Relaxed structures: Im-3m W(110) on P63/mmc NiAs(10-10)

8 cells of W(110) on 3 of NiAs(10-10), with [001] along [1-21-3]; the film is strained by −1.5% and −3.1% in the plane and +1.9% along its normal. The learned potential PET-MAD placed the film on the substrate, for up to three pairs of terminations. DFT then relaxed up to 6 Å on each side of the interface, with the rest of the substrate held and the rest of the film rigid, and the same atoms of each slab alone.

The interface (As24Ni24W48), relaxed in r2SCAN+rVV10:
96
Lattice="3.5935 4.9992 0 -7.1869 4.9992 0 0 0 38.4" pbc="T T F"
As -0.001 1.246 7.081
As -3.594 6.245 7.081
As -0.001 6.245 7.081
Ni -1.796 2.457 8.133
Ni -5.393 5.035 8.136
Ni -1.8 5.035 8.136
Ni 1.794 5.035 8.136
Ni -5.39 7.456 8.133
Ni -1.796 7.456 8.133
As -3.595 3.748 8.93
As -0.002 3.747 8.93
As -3.595 8.747 8.93
As -1.797 1.249 10.125
As -5.39 6.249 10.125
As -1.797 6.249 10.125
Ni -3.592 2.506 11.092
Ni 0.001 2.506 11.092
Ni -3.595 4.992 11.092
Ni -0.001 4.992 11.092
Ni -3.592 7.505 11.092
Ni -3.595 9.992 11.092
As -5.39 3.749 12.119
As -1.797 3.749 12.119
As 1.797 3.749 12.119
As 0 1.25 13.156
As -3.594 6.249 13.156
As 0 6.249 13.156
Ni -1.812 2.494 14.191
Ni 1.798 2.507 14.176
Ni -5.37 5.009 14.19
Ni -1.791 4.987 14.183
Ni 1.79 4.997 14.179
Ni -1.802 7.515 14.179
As -0.007 3.646 15.191
As -3.587 8.852 15.185
As -3.594 3.75 15.298
As -5.444 6.284 16.248
As -1.796 6.26 16.209
As -1.748 1.24 16.253
Ni 0.045 5 17.061
Ni -3.64 7.511 17.073
Ni -3.419 2.462 17.417
Ni -7.04 5.047 17.432
Ni -3.771 5.048 17.384
Ni -0.171 2.467 17.489
As -1.768 4.069 18.115
As -1.835 8.472 18.113
As 1.797 3.763 18.163
W 0.015 5.052 20.016
W -3.615 7.511 20.026
W -1.824 2.493 20.112
W 0.856 2.489 20.143
W -5.368 5.066 20.107
W 2.734 5.076 20.129
W -2.723 5.066 20.179
W -0.876 7.495 20.181
W -0.004 1.283 22.394
W -3.597 3.783 22.38
W -0.898 3.781 22.354
W 1.794 3.784 22.355
W -4.501 6.297 22.37
W -1.8 6.282 22.372
W 0.901 6.267 22.369
W -2.703 8.785 22.353
W -1.802 2.534 24.646
W 0.894 2.534 24.644
W -5.392 5.033 24.646
W -2.698 5.034 24.645
W -0.002 5.032 24.639
W 2.693 5.033 24.644
W -3.598 7.535 24.638
W -0.903 7.533 24.644
W -0.003 1.284 26.914
W -3.597 3.784 26.914
W -0.902 3.784 26.914
W 1.794 3.784 26.914
W -4.495 6.283 26.914
W -1.8 6.283 26.914
W 0.895 6.283 26.914
W -2.698 8.783 26.914
W -1.799 2.536 29.178
W 0.897 2.536 29.178
W -5.392 5.035 29.178
W -2.697 5.035 29.178
W -0.002 5.035 29.178
W 2.693 5.035 29.178
W -3.595 7.535 29.178
W -0.9 7.535 29.178
W -0.003 1.286 31.375
W -3.596 3.786 31.375
W -0.901 3.786 31.375
W 1.794 3.786 31.375
W -4.495 6.286 31.375
W -1.8 6.286 31.375
W 0.896 6.286 31.375
W -2.698 8.785 31.375

The strained slab of Im-3m W(110) alone (W48), relaxed in r2SCAN+rVV10:
48
Lattice="3.5935 4.9992 0 -7.1869 4.9992 0 0 0 25.6" pbc="T T F"
W -1.8 2.542 7.177
W 0.896 2.542 7.177
W -5.393 5.042 7.177
W -2.698 5.042 7.177
W -0.003 5.042 7.177
W 2.692 5.042 7.177
W -3.597 7.541 7.177
W -0.901 7.541 7.177
W -0.003 1.293 9.394
W -3.596 3.792 9.394
W -0.901 3.792 9.394
W 1.794 3.792 9.394
W -4.494 6.292 9.394
W -1.799 6.292 9.394
W 0.896 6.292 9.394
W -2.698 8.791 9.394
W -1.799 2.543 11.671
W 0.896 2.543 11.671
W -5.393 5.042 11.671
W -2.698 5.042 11.671
W -0.002 5.042 11.671
W 2.693 5.042 11.671
W -3.596 7.542 11.671
W -0.901 7.542 11.671
W -0.003 1.293 13.939
W -3.596 3.792 13.939
W -0.901 3.792 13.939
W 1.794 3.792 13.939
W -4.494 6.292 13.939
W -1.799 6.292 13.939
W 0.896 6.292 13.939
W -2.698 8.792 13.939
W -1.798 2.545 16.203
W 0.897 2.545 16.203
W -5.392 5.044 16.203
W -2.696 5.044 16.203
W -0.001 5.044 16.203
W 2.694 5.044 16.203
W -3.595 7.544 16.203
W -0.9 7.544 16.203
W -0.002 1.295 18.4
W -3.596 3.795 18.4
W -0.901 3.795 18.4
W 1.795 3.795 18.4
W -4.494 6.294 18.4
W -1.799 6.294 18.4
W 0.896 6.294 18.4
W -2.697 8.794 18.4
